Relaxed structures: ZnS0.4375Se0.5625/Zn0.4375Cd0.5Mg0.0625S0.9375Se0.0625 on GaAs(001)

Each layer is strained to the substrate's lattice, and an alloy is one quasirandom cell.

Bulk Zn0.4375Cd0.5Mg0.0625S0.9375Se0.0625, strained in its (001) plane (8 Cd, 1 Mg, 15 S, 1 Se and 7 Zn atoms), relaxed in r2SCAN+rVV10:
32
Lattice="7.9917 0 0 0 7.9917 0 0 0 11.269" pbc="T T T"
Cd 7.956 3.926 0.738
Cd 4.02 0.047 0.798
Zn 7.966 0.052 0.772
Cd 4.036 3.919 0.761
S 1.87 0.136 2.127
S 6.124 0.076 2.208
S 1.995 3.871 2.253
S 6.001 3.939 2.346
Zn 1.955 1.959 3.582
Zn 6.033 1.967 3.597
Cd 1.953 6.042 3.564
Mg 6.049 6.047 3.579
S 3.99 1.858 4.788
S 0.007 1.989 4.927
S 4.061 6.123 4.948
S 7.934 6.006 5.094
Cd 3.985 3.944 6.227
Zn 0.031 3.955 6.244
Zn 4.02 0.041 6.265
Zn 7.972 0.047 6.289
S 2.004 0.013 7.486
S 5.992 0.123 7.59
S 1.887 3.997 7.624
Se 6.113 3.89 7.748
Zn 6.024 1.888 9.124
Cd 1.956 1.955 9.094
Cd 1.944 6.05 9.09
Cd 6.023 6.109 9.136
S 4.103 1.969 10.428
S 7.877 1.851 10.553
S 3.971 5.993 10.595
S 0.005 6.118 10.726

A superlattice of the two layers (12 Cd, 2 Mg, 32 S, 16 Se and 34 Zn atoms), relaxed in r2SCAN:
96
Lattice="7.9917 0 0 0 7.9917 0 0 0 33.0191" pbc="T T T"
Zn 4.003 3.936 0.581
Zn 7.977 3.964 0.604
Zn 0.036 0.026 0.663
Zn 3.94 0.028 0.661
S 1.986 0.018 1.973
Se 5.992 0.023 2.019
Se 5.99 3.95 2.014
Se 1.997 3.961 1.97
Zn 1.954 1.928 3.34
Zn 1.995 6.049 3.263
Zn 5.991 5.983 3.367
Zn 6.059 1.983 3.462
S 0.049 1.98 4.717
Se 3.964 1.974 4.738
Se 0.035 5.991 4.72
Se 3.957 5.989 4.724
Zn 0.08 3.914 6.048
Zn 0.073 0.06 6.06
Zn 3.918 3.981 6.118
Zn 3.921 7.976 6.14
S 1.975 0.011 7.434
Se 6.015 0.016 7.414
S 1.977 3.965 7.424
Se 6.016 3.969 7.407
Zn 1.994 1.994 8.727
Zn 1.939 5.979 8.657
Zn 5.995 1.989 8.841
Zn 6.067 5.993 8.771
S 0.035 1.99 10.038
S 3.96 1.994 10.047
S 0.043 5.999 10.03
Se 3.966 5.988 10.044
Zn 0.025 3.998 11.267
Zn 0.078 7.989 11.305
Zn 3.917 0.064 11.375
Zn 3.973 3.924 11.377
Se 6.019 0.006 12.647
S 1.972 0.014 12.69
Se 1.955 3.984 12.746
Se 6.037 3.989 12.699
Zn 1.974 6.079 14.027
Zn 1.908 1.914 14.07
Zn 6.097 1.973 14.078
Zn 6.019 6.019 14.068
Se 4.003 1.992 15.329
S 0.004 1.89 15.438
Se 3.988 6.006 15.405
Se 0.01 6.107 15.499
Zn 7.979 0.103 16.938
Cd 0.007 3.919 16.948
Cd 4.003 3.958 17.032
Cd 4.022 0.045 17.052
S 1.855 0.141 18.346
S 6.155 0.082 18.406
S 1.982 3.9 18.523
S 6.024 3.942 18.542
Zn 1.959 1.963 19.803
Zn 6.041 1.972 19.799
Mg 6.054 6.045 19.773
Cd 1.94 6.075 19.815
S 4 1.87 20.996
S 0.006 1.998 21.138
S 4.075 6.143 21.151
S 7.912 6.019 21.314
Zn 0.03 3.965 22.448
Cd 3.989 3.962 22.431
Zn 4.025 0.058 22.478
Zn 7.969 0.062 22.496
S 2.003 0.022 23.688
S 5.994 0.134 23.796
S 1.888 4.008 23.823
Se 6.116 3.902 23.954
Zn 6.027 1.898 25.32
Cd 1.945 1.966 25.294
Cd 1.938 6.059 25.291
Cd 6.028 6.121 25.338
S 4.101 1.97 26.61
S 7.87 1.847 26.76
S 3.97 6 26.783
S 0.003 6.133 26.932
Cd 4.014 0.055 28.247
Cd 4.044 3.92 28.201
Cd 7.94 3.934 28.194
Zn 7.96 0.057 28.265
S 1.884 0.136 29.604
S 6.094 0.061 29.689
S 1.996 3.851 29.669
S 5.99 3.936 29.801
Zn 1.971 1.975 31.041
Cd 1.988 6.004 30.982
Zn 6.015 1.965 31.053
Mg 6.002 6.026 31.052
S 0.005 1.978 32.346
S 3.984 1.954 32.304
S 4.032 6.005 32.459
S 7.95 6.008 32.471
